Relaxed crystal structures

CsVBr3 (P63/mmc), relaxed in PBE:
{"group": "P6_3/mmc", "cell": {"a": 7.804, "c": 6.299}, "sites": [["Cs", "2c", "1/3", "2/3", 0.25], ["V", "2a", 0, 0, 0], ["Br", "6h", 0.8437, 0.6874, 0.25]]}

Cs2NaVCl6 (Fm-3m), relaxed in PBE:
{"group": "Fm-3m", "cell": {"a": 10.504}, "sites": [["Cs", "8c", 0.25, 0.25, 0.25], ["Na", "4a", 0, 0, 0], ["V", "4b", 0.5, 0.5, 0.5], ["Cl", "24e", 0.2706, 0, 0]]}

Na3VF6 (P21/c), relaxed in PBE:
{"group": "P2_1/n", "cell": {"a": 5.575, "b": 5.818, "c": 8.087, "beta": 90.37}, "sites": [["V", "2a", 0, 0, 0], ["Na", "2d", 0, 0, 0.5], ["Na", "4e", 0.5187, 0.9417, 0.2435], ["F", "4e", 0.1208, 0.0579, 0.2254], ["F", "4e", 0.7147, 0.18, 0.0528], ["F", "4e", 0.1683, 0.2768, 0.9255]]}

Cs2CaVI6 (Fm-3m), relaxed in PBE:
{"group": "Fm-3m", "cell": {"a": 11.974}, "sites": [["Cs", "8c", 0.25, 0.25, 0.25], ["V", "4a", 0, 0, 0], ["Ca", "4b", 0.5, 0.5, 0.5], ["I", "24e", 0.2395, 0, 0]]}

Sr2VI6 (R-3), relaxed in PBE:
{"group": "R-3", "cell": {"a": 7.94, "c": 23.31}, "sites": [["V", "3a", 0, 0, 0], ["Sr", "6c", 0, 0, 0.3319], ["I", "18f", 0.2924, -0.0032, 0.0737]]}

SrPbVI6 (R3), relaxed in PBE:
{"group": "R3", "cell": {"a": 7.891, "c": 23.236}, "sites": [["V", "3a", 0, 0, 0], ["Sr", "3a", 0, 0, 0.3323], ["Pb", "3a", 0, 0, 0.6676], ["I", "9b", 0.2948, 0.001, 0.0739], ["I", "9b", -0.2911, 0.0065, -0.0739]]}

BaPbVI6 (R3), relaxed in PBE:
{"group": "R3", "cell": {"a": 8.044, "c": 22.764}, "sites": [["V", "3a", 0, 0, 0], ["Ba", "3a", 0, 0, 0.3213], ["Pb", "3a", 0, 0, 0.6738], ["I", "9b", 0.2855, -0.0073, 0.0748], ["I", "9b", -0.2657, 0.0412, -0.0758]]}

RbZnVO4 (P63), relaxed in PBE:
{"group": "P6_3", "cell": {"a": 5.565, "c": 9.446}, "sites": [["Rb", "2a", 0, 0, 0.25], ["Zn", "2b", "1/3", "2/3", 0.062], ["V", "2b", "1/3", "2/3", 0.4515], ["O", "6c", 0.6427, 0.0277, 0.009], ["O", "2b", "1/3", "2/3", 0.27]]}

RbMnVO4 (P63), relaxed in PBE:
{"group": "P6_3", "cell": {"a": 5.621, "c": 9.483}, "sites": [["Rb", "2a", 0, 0, 0.25], ["Mn", "2b", "1/3", "2/3", 0.0593], ["V", "2b", "1/3", "2/3", 0.4493], ["O", "6c", 0.6427, 0.0291, 0.0068], ["O", "2b", "1/3", "2/3", 0.2674]]}
